Relaxed structures from a DFT study of an adlayer of Me-amd on Si-terminated CoSi2(111)

They can include metastable forms and reference structures, such as a clean host or a free molecule. Learned potentials proposed many of the starting structures, and made any amorphous part.

A slab (C16Co36H36N8Si72), relaxed in rev-vdW-DF2 with the first 54 atoms held:
168
Lattice="11.3475 0 0 -5.6737 9.8272 0 0 0 30" pbc="T T F"
Si 0 2.184 6
Si 3.783 2.184 6
Si 7.565 2.184 6
Si -1.891 5.46 6
Si 1.891 5.46 6
Si 5.674 5.46 6
Si -3.782 8.735 6
Si 0 8.735 6
Si 3.783 8.735 6
Co 1.891 1.092 6.772
Co 5.674 1.092 6.772
Co 9.456 1.092 6.772
Co 0 4.368 6.772
Co 3.783 4.368 6.772
Co 7.565 4.368 6.772
Co -1.891 7.643 6.772
Co 1.891 7.643 6.772
Co 5.674 7.643 6.772
Si 0 0 7.544
Si 3.783 0 7.544
Si 7.565 0 7.544
Si -1.891 3.276 7.544
Si 1.891 3.276 7.544
Si 5.674 3.276 7.544
Si -3.783 6.552 7.544
Si 0 6.552 7.544
Si 3.783 6.552 7.544
Si 1.891 1.092 9.088
Si 5.674 1.092 9.088
Si 9.456 1.092 9.088
Si 0 4.368 9.088
Si 3.783 4.368 9.088
Si 7.565 4.368 9.088
Si -1.891 7.643 9.088
Si 1.891 7.643 9.088
Si 5.674 7.643 9.088
Co 0 0 9.861
Co 3.783 0 9.861
Co 7.565 0 9.861
Co -1.891 3.276 9.861
Co 1.891 3.276 9.861
Co 5.674 3.276 9.861
Co -3.783 6.552 9.861
Co 0 6.552 9.861
Co 3.783 6.552 9.861
Si 0 2.184 10.633
Si 3.783 2.184 10.633
Si 7.565 2.184 10.633
Si -1.891 5.46 10.633
Si 1.891 5.46 10.633
Si 5.674 5.46 10.633
Si -3.782 8.735 10.633
Si 0 8.735 10.633
Si 3.783 8.735 10.633
Si -3.764 6.59 12.146
Si 0.029 0.034 12.196
Si 3.806 0.037 12.208
Si 7.575 0.042 12.211
Si 1.912 3.201 12.189
Si 5.694 3.196 12.191
Si 9.438 3.202 12.179
Si 0.016 6.612 12.155
Si 3.809 6.591 12.158
Co -1.881 5.475 12.851
Co 1.919 5.475 12.863
Co 5.694 5.462 12.86
Co -3.753 8.748 12.929
Co 3.814 8.76 12.943
Co 0.003 8.772 12.987
Co -0.03 2.182 13.139
Co 3.818 2.175 13.182
Co 7.566 2.152 13.277
Si 0.014 4.426 13.432
Si 3.798 4.412 13.512
Si 7.577 4.413 13.477
Si 1.902 7.646 13.625
Si 5.699 7.622 13.645
Si -1.881 7.613 13.711
Si 1.898 1.039 13.794
Si 9.458 0.998 13.883
Si 5.666 1.009 13.953
Si 5.702 5.24 15.128
Si 1.841 5.233 15.153
Si -1.927 5.32 15.156
Si -3.734 8.536 15.231
Si 3.816 8.532 15.244
Si -0.071 8.567 15.337
Si -0.049 1.849 15.445
Si 3.823 1.86 15.533
Si 7.59 1.782 15.566
Co -0.106 4.079 15.605
Co 7.633 4.003 15.659
Co 3.755 4.106 15.726
Co 1.87 7.386 15.866
Co 5.705 7.361 15.928
Co -1.917 7.393 16.037
Co 1.875 0.895 16.107
Co 9.499 0.734 16.444
Si 3.778 6.279 16.474
Co 5.643 0.846 16.553
Si 1.767 3.212 16.62
Si 5.733 3.26 16.617
Si 7.521 6.102 16.632
Si 0.011 6.163 16.596
Si 9.484 3.051 16.68
Si 1.894 9.388 16.697
Si 5.834 9.448 16.676
Si -2.038 9.531 16.973
N 9.785 0.643 18.442
H 7.524 1.974 18.447
H 3.92 2.682 18.357
N 1.427 3.735 18.423
N 5.581 3.931 18.358
N 7.108 5.746 18.446
N 0.607 5.973 18.375
N 5.772 0.866 18.54
N -1.67 2.95 18.53
H -0.212 7.871 18.512
H 4.027 8.372 18.48
H -1.85 5.014 18.639
H 1.256 1.698 18.74
H -3.021 7.388 18.658
N -1.976 9.755 18.847
C 4.415 3.381 19.039
C 1.169 4.931 18.996
C 6.226 4.914 19.007
C 6.953 1.404 19.182
C 9.812 1.758 19.156
C 0.361 7.187 19.152
C 4.149 9.209 19.18
H -3.998 9.456 19.202
C 1.47 2.599 19.336
C -1.816 4.157 19.322
H 3.707 4.184 19.277
C -3.678 6.778 19.295
C 4.87 0.357 19.357
H 1.298 7.689 19.445
H 7.586 0.595 19.573
H 6.878 7.408 19.721
H 5.108 9.065 19.714
H 2.453 2.458 19.809
C -3.071 9.564 19.782
H 8.598 4.141 19.913
H 3.339 9.143 19.935
H 6.705 2.081 20.022
H 4.68 2.833 19.957
H -0.974 4.313 20.013
H 0.722 2.692 20.133
H -3.06 6.372 20.118
H -0.243 6.977 20.054
H -2.94 8.678 20.421
H 2.494 0.601 20.457
C 1.555 5.131 20.451
C 5.86 5.159 20.457
H 5.07 5.932 20.511
H 2.158 6.049 20.539
C 9.898 1.689 20.665
C 5.122 0.235 20.843
H 2.146 4.298 20.84
H 5.48 4.26 20.95
H 6.178 0.012 21.043
H 10.695 1.001 20.978
H 6.713 5.525 21.036
H 8.957 1.298 21.086
H -1.264 2.664 21.125
H 0.68 5.265 21.108
H -1.158 9.261 21.28
H 4.878 1.166 21.385

A slab (C16Co36H36N8Si72), relaxed in rev-vdW-DF2 with the first 54 atoms held:
168
Lattice="11.3475 0 0 -5.6737 9.8272 0 0 0 30" pbc="T T F"
Si 0 2.184 6
Si 3.783 2.184 6
Si 7.565 2.184 6
Si -1.891 5.46 6
Si 1.891 5.46 6
Si 5.674 5.46 6
Si -3.782 8.735 6
Si 0 8.735 6
Si 3.783 8.735 6
Co 1.891 1.092 6.772
Co 5.674 1.092 6.772
Co 9.456 1.092 6.772
Co 0 4.368 6.772
Co 3.783 4.368 6.772
Co 7.565 4.368 6.772
Co -1.891 7.643 6.772
Co 1.891 7.643 6.772
Co 5.674 7.643 6.772
Si 0 0 7.544
Si 3.783 0 7.544
Si 7.565 0 7.544
Si -1.891 3.276 7.544
Si 1.891 3.276 7.544
Si 5.674 3.276 7.544
Si -3.783 6.552 7.544
Si 0 6.552 7.544
Si 3.783 6.552 7.544
Si 1.891 1.092 9.088
Si 5.674 1.092 9.088
Si 9.456 1.092 9.088
Si 0 4.368 9.088
Si 3.783 4.368 9.088
Si 7.565 4.368 9.088
Si -1.891 7.643 9.088
Si 1.891 7.643 9.088
Si 5.674 7.643 9.088
Co 0 0 9.861
Co 3.783 0 9.861
Co 7.565 0 9.861
Co -1.891 3.276 9.861
Co 1.891 3.276 9.861
Co 5.674 3.276 9.861
Co -3.783 6.552 9.861
Co 0 6.552 9.861
Co 3.783 6.552 9.861
Si 0 2.184 10.633
Si 3.783 2.184 10.633
Si 7.565 2.184 10.633
Si -1.891 5.46 10.633
Si 1.891 5.46 10.633
Si 5.674 5.46 10.633
Si -3.782 8.735 10.633
Si 0 8.735 10.633
Si 3.783 8.735 10.633
Si 1.951 9.809 12.149
Si 0.015 0.021 12.19
Si 3.755 0.015 12.175
Si 1.933 3.245 12.197
Si -1.841 3.269 12.161
Si 5.652 3.316 12.174
Si 0.044 6.504 12.174
Si 3.772 6.53 12.191
Si 7.545 6.534 12.193
Co 7.598 2.2 12.847
Co -1.853 5.434 12.912
Co 0.026 8.71 12.857
Co 0.012 2.203 12.992
Co 1.904 5.403 13.019
Co -3.802 8.719 12.987
Co 3.826 8.723 12.962
Co 3.819 2.196 13.129
Co 5.628 5.481 13.08
Si 5.748 1.062 13.465
Si 7.58 4.359 13.592
Si -1.872 7.633 13.562
Si 1.9 7.634 13.622
Si 1.871 1.092 13.717
Si 9.441 1.101 13.679
Si -0.004 4.362 13.793
Si 5.658 7.67 13.839
Si 3.753 4.379 13.873
Si 7.468 2.224 15.116
Si -0.068 8.815 15.122
Si -1.91 5.455 15.176
Si -0.101 2.229 15.318
Si 1.817 5.42 15.344
Si -3.89 8.799 15.313
Si 3.763 8.81 15.276
Si 5.542 5.521 15.392
Si 3.619 2.328 15.461
Co 5.536 1.209 15.666
Co -1.953 7.688 15.82
Co 7.473 4.423 15.86
Co 1.82 7.694 15.88
Co 1.796 1.103 16.002
Co 9.273 1.135 15.98
Co -0.119 4.425 16.329
Si -3.742 6.557 16.445
Co 5.64 7.73 16.408
Co 3.686 4.441 16.481
Si -0.074 6.716 16.471
Si 3.835 0.038 16.615
Si 9.235 3.268 16.551
Si 3.633 6.704 16.558
Si 7.251 0.064 16.653
Si 5.67 3.253 16.655
Si 11.169 0.16 16.798
Si 1.71 3.203 16.857
H -2.055 5.775 18.223
N -0.369 4.536 18.367
N -1.409 9.549 18.423
N 0.986 9.457 18.444
H 7.508 2.105 18.457
N 5.723 3.186 18.492
N 3.871 4.555 18.515
H 6.333 5.648 18.47
N 5.8 7.676 18.452
H -3.444 9.139 18.476
N 10.945 0.076 18.639
H 2.988 8.908 18.588
H 10.18 2 18.717
N 1.419 3.131 18.672
H 2.141 5.735 18.65
H 3.054 1.873 18.873
C -1.401 5.35 18.995
C -0.217 9.421 19.041
C -2.579 9.041 19.145
C 6.891 2.657 19.179
C 0.429 3.879 19.193
C 4.816 3.912 19.181
C 6.29 6.499 19.157
C 5.543 8.722 19.224
C 2.11 8.973 19.243
C 3.011 5.466 19.262
C 10.427 1.187 19.413
H -2.45 7.978 19.401
C 2.248 2.28 19.497
H 3.547 6.406 19.488
H 7.522 3.468 19.591
H -0.965 6.193 19.565
H 7.314 6.652 19.551
H 1.911 7.968 19.647
H -2.034 4.762 19.685
H 9.501 0.928 19.948
H 1.678 1.429 19.9
H 6.619 1.972 19.999
H 5.646 6.244 20.01
H -2.801 9.603 20.064
H 2.349 9.645 20.085
H -0.198 1.547 20.158
H 2.645 5.046 20.214
H 2.701 2.822 20.342
C -0.247 9.145 20.533
C 4.97 3.93 20.686
C 0.241 3.988 20.687
H -0.27 8.059 20.736
C 5.578 8.614 20.731
H -0.774 3.683 20.983
H 5.978 4.268 20.967
H 0.359 5.037 21.007
H -1.133 9.584 21.003
H 0.638 9.55 21.035
H 4.86 2.908 21.085
H 4.802 7.92 21.095
H 6.546 8.214 21.071
H 0.958 3.378 21.245
H 4.245 4.577 21.186
H 5.42 9.582 21.215

A slab (C16Co36H36N8Si72), relaxed in rev-vdW-DF2 with the first 54 atoms held:
168
Lattice="11.3475 0 0 -5.6737 9.8272 0 0 0 30" pbc="T T F"
Si 0 2.184 6
Si 3.783 2.184 6
Si 7.565 2.184 6
Si -1.891 5.46 6
Si 1.891 5.46 6
Si 5.674 5.46 6
Si -3.782 8.735 6
Si 0 8.735 6
Si 3.783 8.735 6
Co 1.891 1.092 6.772
Co 5.674 1.092 6.772
Co 9.456 1.092 6.772
Co 0 4.368 6.772
Co 3.783 4.368 6.772
Co 7.565 4.368 6.772
Co -1.891 7.643 6.772
Co 1.891 7.643 6.772
Co 5.674 7.643 6.772
Si 0 0 7.544
Si 3.783 0 7.544
Si 7.565 0 7.544
Si -1.891 3.276 7.544
Si 1.891 3.276 7.544
Si 5.674 3.276 7.544
Si -3.783 6.552 7.544
Si 0 6.552 7.544
Si 3.783 6.552 7.544
Si 1.891 1.092 9.088
Si 5.674 1.092 9.088
Si 9.456 1.092 9.088
Si 0 4.368 9.088
Si 3.783 4.368 9.088
Si 7.565 4.368 9.088
Si -1.891 7.643 9.088
Si 1.891 7.643 9.088
Si 5.674 7.643 9.088
Co 0 0 9.861
Co 3.783 0 9.861
Co 7.565 0 9.861
Co -1.891 3.276 9.861
Co 1.891 3.276 9.861
Co 5.674 3.276 9.861
Co -3.783 6.552 9.861
Co 0 6.552 9.861
Co 3.783 6.552 9.861
Si 0 2.184 10.633
Si 3.783 2.184 10.633
Si 7.565 2.184 10.633
Si -1.891 5.46 10.633
Si 1.891 5.46 10.633
Si 5.674 5.46 10.633
Si -3.782 8.735 10.633
Si 0 8.735 10.633
Si 3.783 8.735 10.633
Si 1.95 9.807 12.149
Si 0.013 0.019 12.19
Si 3.754 0.013 12.175
Si 1.931 3.243 12.196
Si -1.843 3.267 12.161
Si 5.651 3.314 12.174
Si 0.042 6.502 12.174
Si 3.771 6.528 12.191
Si 7.544 6.531 12.194
Co 7.596 2.198 12.848
Co -1.854 5.431 12.912
Co 0.024 8.708 12.857
Co 0.01 2.2 12.992
Co 1.902 5.401 13.018
Co -3.804 8.717 12.986
Co 3.824 8.721 12.962
Co 3.817 2.194 13.127
Co 5.625 5.478 13.079
Si 5.745 1.06 13.466
Si 7.578 4.356 13.593
Si -1.874 7.631 13.562
Si 1.899 7.632 13.622
Si 1.869 1.089 13.716
Si 9.439 1.098 13.68
Si -0.006 4.359 13.793
Si 5.656 7.667 13.839
Si 3.751 4.375 13.873
Si 7.466 2.219 15.117
Si -0.07 8.811 15.121
Si -1.913 5.451 15.176
Si -0.104 2.224 15.318
Si 1.815 5.416 15.343
Si -3.893 8.794 15.312
Si 3.761 8.806 15.276
Si 5.539 5.516 15.391
Si 3.616 2.322 15.46
Co 5.534 1.204 15.668
Co -1.956 7.683 15.82
Co 7.47 4.418 15.861
Co 1.818 7.689 15.88
Co 1.793 1.098 16.002
Co 9.271 1.13 15.982
Co -0.122 4.421 16.328
Si -3.744 6.552 16.444
Co 5.638 7.724 16.405
Co 3.682 4.436 16.481
Si -0.076 6.711 16.47
Si 3.831 0.033 16.615
Si 9.232 3.263 16.552
Si 3.631 6.699 16.558
Si 7.248 0.058 16.655
Si 5.667 3.249 16.656
Si 11.167 0.153 16.799
Si 1.705 3.196 16.858
H -2.055 5.78 18.219
N -0.377 4.529 18.365
N 0.978 9.449 18.446
N -1.417 9.54 18.422
H 7.505 2.104 18.461
N 5.716 3.178 18.494
N 3.862 4.545 18.514
H 6.326 5.636 18.466
N 5.795 7.664 18.45
H -3.453 9.133 18.471
N 10.939 0.065 18.639
H 2.131 5.723 18.646
H 2.981 8.901 18.592
H 10.174 1.988 18.719
N 1.409 3.122 18.672
H 3.043 1.864 18.878
C -1.408 5.346 18.991
C -0.226 9.408 19.041
C -2.59 9.037 19.142
C 6.884 2.651 19.183
C 0.417 3.869 19.192
C 4.806 3.901 19.181
C 6.283 6.486 19.154
C 5.536 8.709 19.223
C 2.101 8.963 19.246
C 3 5.456 19.259
C 10.419 1.174 19.414
H -2.462 7.975 19.403
C 2.236 2.272 19.5
H 3.536 6.397 19.484
H 7.306 6.639 19.549
H 7.51 3.462 19.601
H -0.97 6.183 19.569
H 1.901 7.956 19.644
H -2.05 4.758 19.674
H 9.491 0.914 19.945
H 1.664 1.422 19.903
H 6.611 1.96 19.998
H 5.637 6.23 20.006
H -2.815 9.602 20.059
H 2.338 9.631 20.091
H -0.209 1.532 20.162
H 2.633 5.038 20.212
H 2.687 2.814 20.346
C -0.257 9.12 20.529
C 4.955 3.915 20.687
C 0.224 3.975 20.686
H -0.264 8.032 20.725
C 5.568 8.599 20.73
H -0.794 3.674 20.977
H 5.961 4.256 20.973
H 0.346 5.023 21.009
H -1.15 9.541 21.001
H 0.621 9.534 21.037
H 4.847 2.892 21.083
H 4.788 7.908 21.092
H 6.534 8.196 21.072
H 0.936 3.36 21.245
H 4.226 4.558 21.186
H 5.412 9.568 21.215

A slab (C20Co36H45N10Si72), relaxed in rev-vdW-DF2 with the first 54 atoms held:
183
Lattice="11.3475 0 0 -5.6737 9.8272 0 0 0 30" pbc="T T F"
Si 0 2.184 6
Si 3.783 2.184 6
Si 7.565 2.184 6
Si -1.891 5.46 6
Si 1.891 5.46 6
Si 5.674 5.46 6
Si -3.782 8.735 6
Si 0 8.735 6
Si 3.783 8.735 6
Co 1.891 1.092 6.772
Co 5.674 1.092 6.772
Co 9.456 1.092 6.772
Co 0 4.368 6.772
Co 3.783 4.368 6.772
Co 7.565 4.368 6.772
Co -1.891 7.643 6.772
Co 1.891 7.643 6.772
Co 5.674 7.643 6.772
Si 0 0 7.544
Si 3.783 0 7.544
Si 7.565 0 7.544
Si -1.891 3.276 7.544
Si 1.891 3.276 7.544
Si 5.674 3.276 7.544
Si -3.783 6.552 7.544
Si 0 6.552 7.544
Si 3.783 6.552 7.544
Si 1.891 1.092 9.088
Si 5.674 1.092 9.088
Si 9.456 1.092 9.088
Si 0 4.368 9.088
Si 3.783 4.368 9.088
Si 7.565 4.368 9.088
Si -1.891 7.643 9.088
Si 1.891 7.643 9.088
Si 5.674 7.643 9.088
Co 0 0 9.861
Co 3.783 0 9.861
Co 7.565 0 9.861
Co -1.891 3.276 9.861
Co 1.891 3.276 9.861
Co 5.674 3.276 9.861
Co -3.783 6.552 9.861
Co 0 6.552 9.861
Co 3.783 6.552 9.861
Si 0 2.184 10.633
Si 3.783 2.184 10.633
Si 7.565 2.184 10.633
Si -1.891 5.46 10.633
Si 1.891 5.46 10.633
Si 5.674 5.46 10.633
Si -3.782 8.735 10.633
Si 0 8.735 10.633
Si 3.783 8.735 10.633
Si 0.001 0.002 12.14
Si 1.881 3.273 12.124
Si 5.701 3.266 12.13
Si -3.765 6.542 12.136
Si 0.023 6.53 12.144
Si 3.81 6.564 12.142
Si -1.855 9.796 12.131
Si -1.867 3.253 12.159
Si 1.928 9.818 12.151
Co 3.814 2.163 12.954
Co 7.582 2.155 12.996
Co 1.909 5.433 13.026
Co -1.874 5.45 13.02
Co 5.716 5.453 13.017
Co -3.76 8.708 13.011
Co 0.047 8.712 13.016
Co 0.002 2.185 13.07
Co 3.826 8.757 13.055
Si 1.9 1.083 13.444
Si 7.568 4.34 13.533
Si 3.809 4.369 13.457
Si -1.879 7.641 13.542
Si 1.935 7.638 13.519
Si 5.671 1.088 13.551
Si -0.018 4.376 13.613
Si 5.675 7.647 13.583
Si 9.431 1.117 13.671
Si 3.122 2.606 15.123
Si -2.573 5.799 15.23
Si -0.677 9.111 15.219
Si -4.443 9.151 15.216
Si 6.905 2.479 15.287
Si 1.184 5.876 15.252
Si 4.994 5.889 15.251
Si -0.72 2.637 15.361
Si 3.183 9.121 15.364
Co 1.189 1.582 15.484
Co 3.084 4.845 15.52
Co 6.786 4.667 15.625
Co 1.248 8.051 15.592
Co 4.941 1.454 15.708
Co -2.587 8.027 15.675
Co -0.681 4.818 15.832
Co 5.057 8.037 15.792
Co 8.792 1.482 15.928
Si 2.945 0.462 16.5
Si 1.376 3.691 16.5
Si 4.796 3.65 16.52
Si 6.808 0.272 16.606
Si 10.869 0.452 16.592
Si 7.014 6.761 16.56
Si -0.603 7.107 16.601
Si 8.663 3.777 16.691
Si 2.969 6.926 16.738
H 4.955 5.808 17.945
N 2.476 0.634 18.317
N 4.241 3.536 18.327
N 1.854 3.639 18.307
N 0.097 0.456 18.38
H -0.192 3.824 18.406
N 7.441 6.386 18.397
H 5.214 7.48 18.445
N -0.354 7.603 18.399
H -4.426 8.359 18.435
N 0.978 9.593 18.41
H 4.532 0.71 18.466
N 8.396 4.212 18.542
H 7.874 1.386 18.636
H 6.268 3.192 18.565
H -1.352 5.813 18.571
H 3.856 9.521 18.63
C 4.7 6.554 18.709
N 3.263 6.748 18.733
H 9.53 2.528 18.887
C 3.04 3.634 18.933
C 1.301 0.612 18.967
C 0.298 8.599 19.018
C 3.672 0.564 19.133
C 0.636 3.676 19.112
C 7.843 5.309 19.091
C -4.028 7.628 19.137
C 5.398 3.407 19.195
C -0.955 6.578 19.242
C 10.344 0.08 19.258
C 7.303 0.719 19.29
C 9.008 3.282 19.485
H -3.051 7.984 19.481
H -1.934 9.409 19.617
H 0.466 2.742 19.66
H 5.081 6.151 19.656
H 5.597 4.327 19.759
H 0.657 4.532 19.793
H 9.964 0.922 19.855
H 3.716 1.321 19.919
H 6.591 1.31 19.88
H 5.281 2.593 19.923
H -0.175 6.131 19.861
H -1.749 6.982 19.875
H 4.971 9.115 19.947
H 7.991 0.233 19.994
C 2.806 6.753 20.036
H 6.648 7.581 20.005
H 8.275 2.773 20.13
H -1.613 3.787 20.141
C 3.076 3.7 20.448
N 1.655 6.279 20.41
C 1.344 0.655 20.486
C 0.2 8.734 20.526
C 7.73 5.333 20.608
H 2.067 1.391 20.842
H 3.677 4.561 20.767
H 4.682 7.659 20.846
H -0.222 9.714 20.79
H 0.375 0.912 20.923
H 3.566 2.821 20.889
H 2.085 3.793 20.887
H -4.021 9.509 20.904
H 7.448 4.345 20.991
H 6.977 6.048 20.951
H -0.418 7.964 20.986
H 1.191 8.694 20.989
H -2.663 5.599 21.089
C 3.72 7.257 21.161
H 3.192 8.05 21.718
C 1.334 6.184 21.814
H 0.299 5.807 21.919
H 3.917 6.455 21.894
H 1.988 5.467 22.352
H 1.385 7.129 22.39

A slab (C20Co36H45N10Si72), relaxed in rev-vdW-DF2 with the first 54 atoms held:
183
Lattice="11.3475 0 0 -5.6737 9.8272 0 0 0 30" pbc="T T F"
Si 0 2.184 6
Si 3.783 2.184 6
Si 7.565 2.184 6
Si -1.891 5.46 6
Si 1.891 5.46 6
Si 5.674 5.46 6
Si -3.782 8.735 6
Si 0 8.735 6
Si 3.783 8.735 6
Co 1.891 1.092 6.772
Co 5.674 1.092 6.772
Co 9.456 1.092 6.772
Co 0 4.368 6.772
Co 3.783 4.368 6.772
Co 7.565 4.368 6.772
Co -1.891 7.643 6.772
Co 1.891 7.643 6.772
Co 5.674 7.643 6.772
Si 0 0 7.544
Si 3.783 0 7.544
Si 7.565 0 7.544
Si -1.891 3.276 7.544
Si 1.891 3.276 7.544
Si 5.674 3.276 7.544
Si -3.783 6.552 7.544
Si 0 6.552 7.544
Si 3.783 6.552 7.544
Si 1.891 1.092 9.088
Si 5.674 1.092 9.088
Si 9.456 1.092 9.088
Si 0 4.368 9.088
Si 3.783 4.368 9.088
Si 7.565 4.368 9.088
Si -1.891 7.643 9.088
Si 1.891 7.643 9.088
Si 5.674 7.643 9.088
Co 0 0 9.861
Co 3.783 0 9.861
Co 7.565 0 9.861
Co -1.891 3.276 9.861
Co 1.891 3.276 9.861
Co 5.674 3.276 9.861
Co -3.783 6.552 9.861
Co 0 6.552 9.861
Co 3.783 6.552 9.861
Si 0 2.184 10.633
Si 3.783 2.184 10.633
Si 7.565 2.184 10.633
Si -1.891 5.46 10.633
Si 1.891 5.46 10.633
Si 5.674 5.46 10.633
Si -3.782 8.735 10.633
Si 0 8.735 10.633
Si 3.783 8.735 10.633
Si -1.842 3.263 12.146
Si 1.918 3.264 12.136
Si 5.69 3.305 12.131
Si 0.02 6.511 12.138
Si 7.556 6.539 12.147
Si -1.879 9.794 12.127
Si 1.929 9.818 12.132
Si 3.823 6.544 12.166
Si -5.651 9.813 12.153
Co 0.032 2.173 13.048
Co 3.837 2.178 12.985
Co 7.614 2.184 12.955
Co -1.876 5.444 13.03
Co 1.916 5.418 13.018
Co 0.043 8.681 12.968
Co 3.819 8.756 12.983
Co 5.682 5.47 13.109
Co -3.777 8.691 13.054
Si 5.719 1.069 13.412
Si 1.92 1.072 13.472
Si 7.558 4.36 13.531
Si -1.888 7.631 13.534
Si 1.939 7.624 13.494
Si 9.448 1.106 13.614
Si -0.003 4.375 13.593
Si 3.785 4.38 13.601
Si 5.629 7.667 13.695
Si -0.653 9.092 15.148
Si 6.934 2.517 15.215
Si 3.113 2.584 15.178
Si -2.606 5.822 15.243
Si -0.698 2.608 15.278
Si 1.246 5.841 15.29
Si -4.442 9.122 15.329
Si 3.222 9.109 15.304
Si 4.932 5.893 15.396
Co 1.218 1.5 15.527
Co 5.01 1.453 15.459
Co 6.771 4.695 15.634
Co 1.27 8.045 15.558
Co -2.566 8.031 15.691
Co 8.792 1.49 15.839
Co 3.071 4.731 15.798
Co -0.693 4.823 15.759
Co 5.06 8.051 15.973
Si 3.187 0.496 16.429
Si 6.82 0.293 16.479
Si 1.155 3.541 16.579
Si 4.931 3.458 16.568
Si 8.674 3.778 16.62
Si -0.581 7.101 16.551
Si 10.805 0.538 16.674
Si 7.001 6.777 16.663
Si 2.951 7.051 16.831
H 4.979 6.114 18.183
N 3.405 0.854 18.256
N -0.386 7.666 18.332
H -3.02 8.776 18.305
N 0.85 9.72 18.28
N 4.744 2.838 18.373
N 0.944 3.123 18.387
N -0.159 0.997 18.476
H 7.606 1.631 18.486
N 8.483 4.198 18.459
H 1.407 5.151 18.533
N 7.345 6.293 18.514
H 9.508 2.423 18.641
H 3.702 4.961 18.62
H -1.312 5.852 18.557
H 5.973 4.44 18.732
N 3.133 6.985 18.756
H 6.188 7.969 18.785
H 4.343 9.135 18.845
C 4.02 1.844 18.924
C 4.141 5.936 18.872
C 0.188 8.729 18.912
C 0.477 2.048 19.044
C -2.891 9.609 19.013
C 7.227 0.834 19.134
C 7.939 5.243 19.106
C 1.296 4.283 19.194
C -1.04 6.697 19.198
C 9.197 3.246 19.292
C 5.557 3.611 19.301
H 1.798 0.064 19.391
C 10.564 0.079 19.411
C 6.753 7.271 19.414
H 8.083 0.355 19.628
H 6.392 3.022 19.694
H -1.26 3.716 19.733
H 2.246 4.162 19.735
H -1.938 7.121 19.663
H -2.271 9.249 19.841
H 6.589 1.266 19.914
H 0.514 4.52 19.924
H 4.527 5.879 19.897
H -0.34 6.337 19.959
H -3.842 7.822 19.996
H 9.867 0.596 20.09
H 8.583 2.838 20.112
H 6.068 6.807 20.128
C 2.675 7.098 20.098
H 5.631 9.405 20.05
H 4.998 4.012 20.154
C 3.865 1.915 20.436
C 0.051 8.906 20.41
N 1.58 6.592 20.533
H 5.178 0 20.623
C 0.568 2.044 20.562
C 8.028 5.209 20.625
H 3.417 2.884 20.703
H 4.611 7.936 20.694
H 3.223 1.131 20.837
H 0.894 1.067 20.942
H 1.262 2.796 20.939
H -2.295 4.978 20.947
H -0.478 8.085 20.891
H 1.029 9.011 20.892
H 4.829 1.879 20.962
H -0.414 2.24 21.024
H 7.378 4.42 21.038
H 7.747 6.151 21.096
C 3.636 7.708 21.114
H 3.206 8.647 21.509
C 1.308 6.553 21.954
H 3.774 7.043 21.982
H 0.267 6.223 22.116
H 1.962 5.813 22.455
H 1.438 7.511 22.493
